Relaxed surfaces of Rh2S3O12 (R-3)

Miller indices refer to the conventional cell with roughly a = 8.1 Å, c = 22.1 Å. A slab's termination, or an adsorbate's site, needn't be the most stable one. Unless it was free, the lattice is the bulk crystal's, which may come from another functional.

A (01-12) slab with CO added as an adsorbate (1 C, 49 O, 8 Rh and 12 S atoms), relaxed in r2SCAN with the first 18 atoms held:
70
Lattice="8.1269 0 0 0 8.7603 0 0 0 26.3494" pbc="T T F"
O 6.883 7.207 5.904
O 4.376 1.798 6.13
O 6.584 2.458 6.769
O 7.31 5.068 6.888
S 6.931 6.505 7.141
S 5.263 1.909 7.237
Rh 8.039 3.398 7.702
O 2.656 0.412 7.884
O 5.563 0.576 7.883
O 2.802 6.37 7.906
O 5.614 6.434 7.863
Rh 4.196 7.865 7.934
O 7.974 7.144 8.036
O 0.544 1.463 8.097
O 1.712 4.282 8.078
O 4.828 2.876 8.293
S 1.698 0.965 8.872
S 2.394 5.322 8.861
O 3.595 4.776 9.535
O 2.273 2.112 9.611
O 7.388 3.243 9.561
O 4.278 7.761 9.876
O 1.297 8.725 9.889
O 1.548 5.841 9.973
Rh 0.018 7.118 10.021
Rh 4.046 2.913 10.141
O 6.843 5.574 10.193
O 6.63 8.48 10.225
S 6.969 4.176 10.66
S 5.257 8.541 10.733
O 4.873 1.182 10.862
O 5.634 3.733 11.114
O 7.951 4.009 11.735
O 2.974 3.347 11.819
O 5.155 7.867 12.041
O 0.172 7.192 12.093
O 2.48 7.473 12.716
O 3.225 1.252 12.973
S 2.866 2.658 13.116
S 1.151 6.991 13.171
O 1.348 5.549 13.504
O 1.5 2.731 13.642
Rh 4.046 8.286 13.693
Rh 8.121 4.101 13.801
O 6.595 5.397 13.854
O 6.817 2.502 13.969
O 3.87 3.412 13.972
O 5.805 0.367 14.27
O 4.52 6.426 14.297
O 0.689 7.762 14.331
S 6.418 1.502 14.978
S 5.731 5.895 14.958
O 3.153 8.313 15.492
O 7.613 0.998 15.708
O 6.371 6.959 15.748
O 0.141 4.145 15.791
Rh 3.944 3.352 15.914
O 2.518 4.781 15.939
O 5.343 4.838 15.915
O 2.582 1.877 16
O 5.511 2.07 16.006
Rh 0.01 7.853 16.3
S 2.863 0.517 16.594
S 1.214 4.719 16.688
O 0.882 6.15 17.013
O 1.559 0.033 17.175
O 3.838 0.556 17.635
O 1.288 3.962 17.895
C 7.372 8.058 17.965
O 6.905 8.17 18.984

A (01-12) slab with CO added as an adsorbate (1 C, 49 O, 8 Rh and 12 S atoms), relaxed in r2SCAN with the first 18 atoms held:
70
Lattice="8.1269 0 0 0 8.7603 0 0 0 26.3494" pbc="T T F"
O 6.883 7.207 5.904
O 4.376 1.798 6.13
O 6.584 2.458 6.769
O 7.31 5.068 6.888
S 6.931 6.505 7.141
S 5.263 1.909 7.237
Rh 8.039 3.398 7.702
O 2.656 0.412 7.884
O 5.563 0.576 7.883
O 2.802 6.37 7.906
O 5.614 6.434 7.863
Rh 4.196 7.865 7.934
O 7.974 7.144 8.036
O 0.544 1.463 8.097
O 1.712 4.282 8.078
O 4.828 2.876 8.293
S 1.698 0.965 8.872
S 2.394 5.322 8.861
O 3.593 4.778 9.538
O 2.273 2.109 9.614
O 7.414 3.248 9.577
O 4.276 7.76 9.873
O 1.295 8.722 9.887
O 1.546 5.842 9.971
Rh 0.015 7.115 10.013
Rh 4.044 2.916 10.149
O 6.838 5.575 10.186
O 6.629 8.475 10.224
S 6.974 4.181 10.668
S 5.256 8.542 10.727
O 4.878 1.182 10.854
O 5.64 3.731 11.117
O 2.967 3.348 11.824
O 7.951 4.041 11.751
O 5.147 7.86 12.032
O 0.179 7.133 12.092
O 2.487 7.459 12.716
O 3.21 1.237 12.939
S 2.889 2.66 13.131
S 1.156 7.007 13.172
O 1.506 2.724 13.646
O 1.297 5.62 13.673
Rh 4.059 8.298 13.684
Rh 8.119 4.082 13.824
O 6.585 5.369 13.858
O 6.806 2.506 13.971
O 3.868 3.337 14.019
O 5.822 0.36 14.227
O 4.52 6.422 14.297
O 0.721 7.954 14.257
S 6.418 1.488 14.972
S 5.729 5.889 14.958
O 3.266 8.337 15.535
O 7.594 0.977 15.71
O 6.401 6.951 15.729
O 0.156 4.048 15.811
O 5.357 4.848 15.936
O 5.492 2.011 16.007
O 2.509 4.759 16.011
O 2.588 1.873 16.062
Rh 3.947 3.346 16.055
Rh 0.072 7.81 16.118
S 2.861 0.494 16.636
S 1.173 4.7 16.714
O 0.794 6.136 16.942
O 1.524 8.731 17.082
O 3.754 0.527 17.744
C 4.098 3.399 17.916
O 1.215 4.013 17.962
O 4.222 3.45 19.035

A (01-12) slab with H2O added as an adsorbate (2 H, 49 O, 8 Rh and 12 S atoms), relaxed in r2SCAN with the first 18 atoms held:
71
Lattice="8.1269 0 0 0 8.7603 0 0 0 26.3494" pbc="T T F"
O 6.883 7.207 5.904
O 4.376 1.798 6.13
O 6.584 2.458 6.769
O 7.31 5.068 6.888
S 6.931 6.505 7.141
S 5.263 1.909 7.237
Rh 8.039 3.398 7.702
O 2.656 0.412 7.884
O 5.563 0.576 7.883
O 2.802 6.37 7.906
O 5.614 6.434 7.863
Rh 4.196 7.865 7.934
O 7.974 7.144 8.036
O 0.544 1.463 8.097
O 1.712 4.282 8.078
O 4.828 2.876 8.293
S 1.698 0.965 8.872
S 2.394 5.322 8.861
O 3.596 4.776 9.534
O 2.274 2.111 9.611
O 7.406 3.246 9.57
O 4.279 7.756 9.874
O 1.297 8.725 9.889
O 1.548 5.841 9.973
Rh 0.018 7.117 10.021
Rh 4.046 2.914 10.142
O 6.84 5.576 10.186
O 6.63 8.48 10.226
S 6.971 4.181 10.662
S 5.257 8.539 10.73
O 4.87 1.179 10.861
O 5.636 3.732 11.112
O 7.947 4.031 11.744
O 2.971 3.35 11.819
O 5.151 7.858 12.035
O 0.179 7.169 12.099
O 2.491 7.461 12.707
O 3.233 1.258 12.977
S 2.86 2.66 13.116
S 1.162 6.993 13.176
O 1.489 2.72 13.634
O 1.342 5.565 13.562
Rh 4.054 8.285 13.687
Rh 8.119 4.098 13.816
O 6.606 5.408 13.88
O 6.801 2.514 13.965
O 3.847 3.427 13.978
O 5.817 0.366 14.238
O 4.52 6.423 14.287
O 0.735 7.827 14.315
S 6.412 1.502 14.965
S 5.725 5.904 14.97
O 3.215 8.316 15.518
O 7.589 1 15.715
O 0.155 4.081 15.8
O 6.356 6.969 15.767
Rh 3.93 3.355 15.919
O 5.328 4.845 15.922
O 2.578 1.87 16.029
O 5.483 2.05 15.99
O 2.514 4.793 15.991
Rh 0.022 7.842 16.213
S 2.861 0.506 16.609
S 1.189 4.717 16.708
O 0.805 6.134 16.994
O 1.542 0.006 17.135
O 3.813 0.54 17.679
O 1.25 3.972 17.924
H 6.359 8.42 17.936
O 7.277 8.12 18.054
H 7.762 0.089 18.473

A (01-12) slab with H2O added as an adsorbate (2 H, 49 O, 8 Rh and 12 S atoms), relaxed in r2SCAN with the first 18 atoms held:
71
Lattice="8.1269 0 0 0 8.7603 0 0 0 26.3494" pbc="T T F"
O 6.883 7.207 5.904
O 4.376 1.798 6.13
O 6.584 2.458 6.769
O 7.31 5.068 6.888
S 6.931 6.505 7.141
S 5.263 1.909 7.237
Rh 8.039 3.398 7.702
O 2.656 0.412 7.884
O 5.563 0.576 7.883
O 2.802 6.37 7.906
O 5.614 6.434 7.863
Rh 4.196 7.865 7.934
O 7.974 7.144 8.036
O 0.544 1.463 8.097
O 1.712 4.282 8.078
O 4.828 2.876 8.293
S 1.698 0.965 8.872
S 2.394 5.322 8.861
O 3.594 4.778 9.536
O 2.273 2.111 9.607
O 7.428 3.257 9.586
O 4.275 7.754 9.873
O 1.295 8.724 9.888
O 1.546 5.843 9.972
Rh 0.014 7.117 10.017
Rh 4.042 2.916 10.144
O 6.835 5.579 10.194
O 6.626 8.476 10.231
S 6.973 4.185 10.675
S 5.25 8.54 10.73
O 4.868 1.179 10.854
O 5.638 3.729 11.116
O 2.942 3.34 11.796
O 7.942 4.049 11.767
O 5.137 7.857 12.035
O 0.179 7.154 12.102
O 2.487 7.474 12.732
O 3.235 1.259 12.964
S 2.891 2.678 13.116
S 1.156 7.019 13.182
O 1.514 2.735 13.646
O 1.294 5.629 13.673
Rh 4.072 8.302 13.699
Rh 8.122 4.085 13.841
O 6.596 5.379 13.888
O 6.819 2.5 13.988
O 3.879 3.411 13.959
O 5.844 0.35 14.221
O 4.526 6.428 14.303
O 0.734 7.961 14.279
S 6.411 1.484 14.983
S 5.724 5.887 14.983
O 3.334 8.351 15.584
O 7.572 0.974 15.751
O 0.178 4.036 15.835
O 6.388 6.949 15.766
O 5.333 4.845 15.946
O 2.556 1.874 16.025
O 5.455 2.009 15.987
Rh 3.93 3.352 15.958
O 2.518 4.801 15.993
Rh 0.06 7.809 16.129
S 2.843 0.526 16.628
S 1.203 4.719 16.703
O 0.779 6.133 16.959
O 1.529 8.725 17.084
O 3.709 0.611 17.774
O 3.984 3.315 18.012
O 1.294 4.03 17.961
H 4.029 2.352 18.212
H 3.078 3.589 18.279

A (01-12) slab (48 O, 8 Rh and 12 S atoms), relaxed in r2SCAN with the first 18 atoms held:
68
Lattice="8.1269 0 0 0 8.7603 0 0 0 26.3494" pbc="T T F"
O 6.883 7.207 5.904
O 4.376 1.798 6.13
O 6.584 2.458 6.769
O 7.31 5.068 6.888
S 6.931 6.505 7.141
S 5.263 1.909 7.237
Rh 8.039 3.398 7.702
O 2.656 0.412 7.884
O 5.563 0.576 7.883
O 2.802 6.37 7.906
O 5.614 6.434 7.863
Rh 4.196 7.865 7.934
O 7.974 7.144 8.036
O 0.544 1.463 8.097
O 1.712 4.282 8.078
O 4.828 2.876 8.293
S 1.698 0.965 8.872
S 2.394 5.322 8.861
O 3.594 4.776 9.536
O 2.275 2.11 9.612
O 7.421 3.251 9.578
O 4.276 7.756 9.873
O 1.296 8.724 9.889
O 1.547 5.843 9.971
Rh 0.015 7.119 10.017
Rh 4.048 2.913 10.143
O 6.837 5.578 10.182
O 6.628 8.479 10.226
S 6.974 4.185 10.666
S 5.254 8.537 10.733
O 4.869 1.178 10.861
O 5.639 3.731 11.11
O 2.976 3.35 11.818
O 7.943 4.049 11.755
O 5.144 7.855 12.035
O 0.18 7.158 12.097
O 2.484 7.475 12.742
O 3.254 1.268 12.992
S 2.867 2.668 13.12
S 1.149 7.02 13.186
O 1.492 2.725 13.626
O 1.286 5.627 13.669
Rh 4.074 8.293 13.711
Rh 8.107 4.088 13.835
O 6.578 5.367 13.882
O 6.825 2.483 13.964
O 3.842 3.451 13.98
O 5.849 0.335 14.236
O 4.528 6.429 14.318
O 0.703 7.955 14.274
S 6.422 1.48 14.979
S 5.729 5.885 14.992
O 3.3 8.334 15.563
O 7.577 0.983 15.754
O 0.149 4.061 15.815
O 6.408 6.925 15.778
Rh 3.925 3.342 15.919
O 5.323 4.834 15.945
O 2.557 1.872 15.972
O 5.462 2.03 15.966
O 2.508 4.774 15.994
Rh 0.083 7.808 16.149
S 2.859 0.539 16.618
S 1.189 4.701 16.713
O 0.808 6.137 16.964
O 1.538 8.748 17.084
O 3.743 0.652 17.727
O 1.235 3.999 17.949
